Relaxed structures: F-43m InSb(111)A on R-3c Al2O3(0001)

4 cells of InSb(111)A on 4 of Al2O3(0001), with [01-1] along [1-210]; the film is strained by +2.9% and +2.9% in the plane and −1.6% along its normal. The learned potential PET-MAD placed the film on the substrate, for up to three pairs of terminations. DFT then relaxed up to 6 Å on each side of the interface, with the rest of the substrate held and the rest of the film rigid, and the same atoms of each slab alone.

The strained slab of F-43m InSb(111)A alone (24 In and 24 Sb atoms), relaxed in r2SCAN+rVV10:
48
Lattice="9.4981 0 0 -4.7491 8.2256 0 0 0 34.56" pbc="T T F"
In 2.891 1.221 6.631
In 7.275 1.198 6.633
Sb 5.077 2.995 6.635
In 0.353 5.653 6.634
Sb 3.017 6.628 6.633
Sb -2.299 6.666 6.634
Sb 0.327 2.696 6.685
In 5.088 2.701 9.496
In -2.041 6.804 9.494
In 2.725 6.8 9.493
In 0.338 2.694 9.561
Sb -2.043 4.07 10.423
Sb 2.717 4.067 10.424
Sb -4.409 8.173 10.424
Sb 0.341 8.177 10.407
In -2.047 4.069 13.249
In 2.702 4.069 13.249
In -4.422 8.182 13.249
In 0.327 8.182 13.249
Sb 2.701 1.327 14.127
Sb 7.45 1.327 14.127
Sb 0.327 5.44 14.127
Sb 5.076 5.44 14.127
In 2.702 1.327 16.957
In 7.451 1.327 16.957
In 0.327 5.44 16.957
In 5.076 5.44 16.957
Sb 0.327 2.698 17.835
Sb 5.076 2.698 17.835
Sb -2.048 6.811 17.835
Sb 2.701 6.811 17.835
In 0.327 2.698 20.665
In 5.076 2.698 20.665
In -2.047 6.811 20.665
In 2.702 6.811 20.665
Sb -2.048 4.069 21.543
Sb 2.701 4.069 21.543
Sb -4.423 8.182 21.543
Sb 0.327 8.182 21.543
In 0.337 0.072 24.394
In -1.935 4.006 24.396
In 2.609 4.005 24.395
In 0.333 8.178 24.413
Sb 5.086 5.439 24.985
Sb 2.722 1.314 25.36
Sb 7.446 1.313 25.354
Sb 0.338 5.45 25.358
In 5.079 5.434 27.917

The interface (64 Al, 24 In, 96 O and 24 Sb atoms), relaxed in r2SCAN+rVV10:
208
Lattice="9.4981 0 0 -4.7491 8.2256 0 0 0 53.76" pbc="T T F"
Al 0.001 2.742 7.364
Al 4.75 2.742 7.364
Al -2.374 6.855 7.364
Al 2.375 6.855 7.364
O 3.249 0.062 7.557
O 7.999 0.062 7.557
O 0.804 1.268 7.557
O 5.553 1.268 7.557
O 3.071 2.781 7.556
O 7.82 2.781 7.556
O 0.875 4.175 7.557
O 5.624 4.175 7.557
O -1.571 5.381 7.557
O 3.178 5.381 7.557
O 0.697 6.894 7.556
O 5.446 6.894 7.556
Al 2.375 1.37 8.439
Al 7.124 1.37 8.439
Al 0 5.483 8.439
Al 4.749 5.483 8.439
Al 0 0 8.703
Al 4.749 0 8.703
Al -2.374 4.112 8.703
Al 2.375 4.112 8.703
O 1.637 0.089 9.704
O 6.386 0.089 9.704
O 3.853 1.371 9.704
O 8.602 1.371 9.704
O 1.634 2.649 9.703
O 6.383 2.649 9.703
O -0.737 4.202 9.704
O 4.012 4.202 9.704
O 1.478 5.484 9.704
O 6.227 5.484 9.704
O -0.74 6.762 9.703
O 4.009 6.762 9.703
Al 0 2.741 10.578
Al 4.749 2.741 10.578
Al -2.375 6.854 10.578
Al 2.375 6.854 10.578
Al 2.374 1.371 11.035
Al 7.123 1.371 11.035
Al 0 5.484 11.035
Al 4.749 5.484 11.035
O 0.727 1.482 11.88
O 5.476 1.482 11.88
O -1.454 2.742 11.88
O 3.295 2.742 11.88
O 0.727 4.001 11.88
O 5.476 4.001 11.88
O -1.647 5.595 11.88
O 3.102 5.595 11.88
O -3.829 6.855 11.88
O 0.92 6.855 11.88
O -1.647 8.114 11.88
O 3.102 8.114 11.88
Al 0 0 12.719
Al 4.749 0 12.719
Al -2.375 4.113 12.719
Al 2.375 4.113 12.719
Al 0 2.742 13.201
Al 4.749 2.742 13.201
Al -2.375 6.855 13.201
Al 2.374 6.855 13.201
O 1.454 0 14.039
O 6.203 0 14.039
O -0.727 1.26 14.039
O 4.022 1.26 14.039
O 1.647 2.853 14.039
O 6.396 2.853 14.039
O -0.92 4.113 14.039
O 3.829 4.113 14.039
O -3.102 5.372 14.039
O 1.647 5.372 14.039
O -0.727 6.966 14.039
O 4.022 6.966 14.039
Al 2.374 1.371 14.877
Al 7.124 1.371 14.877
Al 0 5.484 14.877
Al 4.749 5.484 14.877
Al 0 0 15.36
Al 4.749 0 15.36
Al -2.375 4.113 15.36
Al 2.375 4.113 15.36
O 3.102 0.111 16.198
O 7.851 0.111 16.198
O 0.92 1.371 16.198
O 5.669 1.371 16.198
O 3.102 2.631 16.198
O 7.851 2.631 16.198
O 0.727 4.224 16.198
O 5.476 4.224 16.198
O -1.454 5.484 16.198
O 3.295 5.484 16.198
O 0.727 6.743 16.198
O 5.476 6.743 16.198
Al 0 2.742 17.036
Al 4.749 2.742 17.036
Al -2.375 6.855 17.036
Al 2.374 6.855 17.036
Al 2.374 1.371 17.519
Al 7.124 1.371 17.519
Al 0 5.484 17.519
Al 4.749 5.484 17.519
O -0.727 1.482 18.357
O 4.022 1.482 18.357
O 1.454 2.742 18.357
O 6.203 2.742 18.357
O -0.727 4.001 18.357
O 4.022 4.001 18.357
O -3.102 5.595 18.357
O 1.647 5.595 18.357
O -0.92 6.855 18.357
O 3.829 6.855 18.357
O -3.102 8.114 18.357
O 1.647 8.114 18.357
Al 2.378 4.117 19.199
Al 7.121 4.114 19.208
Al 0.005 8.223 19.2
Al 4.742 8.224 19.201
Al 0.002 2.738 19.649
Al 4.748 2.744 19.661
Al -2.376 6.858 19.655
Al 2.376 6.856 19.682
O 8.04 0.016 20.516
O 5.484 1.286 20.53
O 3.116 2.828 20.538
O 0.891 4.102 20.528
O 5.649 4.113 20.542
O -1.639 5.398 20.538
O 3.125 5.377 20.513
O -4.006 6.948 20.548
O 0.717 6.958 20.501
O 0.737 1.289 20.554
O -1.623 2.834 20.555
O -1.491 8.223 20.553
Al 7.12 1.358 21.539
Al 0.013 5.499 21.505
Al 2.379 1.374 21.552
Al 4.732 5.49 21.552
Al 4.773 -0.001 21.799
Al 2.388 4.124 21.789
Al 7.116 4.119 21.813
Al 4.73 8.216 21.794
O 6.348 0.089 22.635
O 1.512 5.452 22.593
O 1.548 0.105 22.714
O 3.882 1.298 22.696
O 8.635 1.31 22.71
O 1.694 2.716 22.692
O 6.431 2.704 22.7
O -0.804 4.24 22.686
O 3.944 4.218 22.699
O 6.243 5.428 22.7
O -0.679 6.819 22.692
O 4.02 6.823 22.689
Al 0.009 2.764 22.767
Al -2.366 6.861 22.804
Al 4.748 2.74 22.867
Al 2.356 6.858 23.149
Sb 0.966 6.156 25.316
In 4.341 8.216 25.367
In 1.94 4.215 27.159
In -0.263 7.997 27.181
In 6.982 4.193 27.295
Sb 4.452 2.707 27.412
Sb -0.284 2.482 27.541
Sb -2.913 6.98 27.53
Sb 2.481 7.057 27.768
In 4.212 2.594 30.322
In -0.538 2.572 30.382
In -2.932 6.716 30.377
In 1.797 6.684 30.5
Sb 1.829 1.216 31.283
Sb 6.578 1.216 31.283
Sb -0.545 5.329 31.283
Sb 4.204 5.329 31.283
In 1.83 1.216 34.114
In 6.579 1.216 34.114
In -0.545 5.329 34.114
In 4.204 5.329 34.114
Sb 1.829 3.958 34.991
Sb 6.578 3.958 34.991
Sb -0.545 8.071 34.991
Sb 4.204 8.071 34.991
In 1.83 3.958 37.822
In 6.579 3.958 37.822
In -0.545 8.071 37.822
In 4.204 8.071 37.822
Sb -0.545 2.587 38.699
Sb 4.204 2.587 38.699
Sb -2.92 6.7 38.699
Sb 1.829 6.7 38.699
In -0.545 2.587 41.529
In 4.204 2.587 41.529
In -2.919 6.7 41.529
In 1.83 6.7 41.529
Sb 1.832 1.233 42.411
Sb 6.579 1.214 42.351
Sb -0.53 5.319 42.41
Sb 4.189 5.317 42.41
In 1.837 0.55 45.155
In 6.585 1.21 45.173
In -1.106 5.652 45.16
In 4.789 5.657 45.152
Sb 6.585 3.879 46.397
Sb -0.476 8.103 46.398
Sb 4.148 8.101 46.396

The strained slab of F-43m InSb(111)A alone (24 In and 24 Sb atoms), relaxed in r2SCAN+rVV10:
48
Lattice="9.4981 0 0 -4.7491 8.2256 0 0 0 34.56" pbc="T T F"
Sb 1.427 6.601 6.679
In 9.196 0.145 7.117
In -0.267 8.034 8.529
In 1.846 4.5 8.551
Sb 4.286 2.783 8.931
In 6.818 4.195 8.87
Sb -0.3 2.683 9.053
Sb -2.888 7.004 9.053
Sb 2.512 7.37 9.315
In 4.181 2.655 11.821
In -0.549 2.642 11.892
In -2.944 6.785 11.893
In 1.784 6.736 12.011
Sb 1.813 1.282 12.793
Sb 6.562 1.282 12.793
Sb -0.561 5.395 12.793
Sb 4.188 5.395 12.793
In 1.814 1.282 15.624
In 6.563 1.282 15.624
In -0.561 5.395 15.624
In 4.188 5.395 15.624
Sb 1.813 4.024 16.501
Sb 6.562 4.024 16.501
Sb -0.561 8.137 16.501
Sb 4.188 8.137 16.501
In 1.814 4.024 19.332
In 6.563 4.024 19.332
In -0.561 8.136 19.332
In 4.188 8.136 19.332
Sb -0.561 2.653 20.209
Sb 4.188 2.653 20.209
Sb -2.936 6.766 20.209
Sb 1.813 6.766 20.209
In -0.561 2.653 23.04
In 4.188 2.653 23.04
In -2.935 6.765 23.04
In 1.814 6.765 23.04
Sb 1.815 1.299 23.921
Sb 6.563 1.28 23.86
Sb -0.546 5.385 23.92
Sb 4.173 5.383 23.92
In 1.821 0.616 26.665
In 6.569 1.276 26.683
In -1.122 5.718 26.67
In 4.773 5.723 26.662
Sb 6.569 3.945 27.907
Sb -0.492 8.169 27.907
Sb 4.132 8.167 27.906
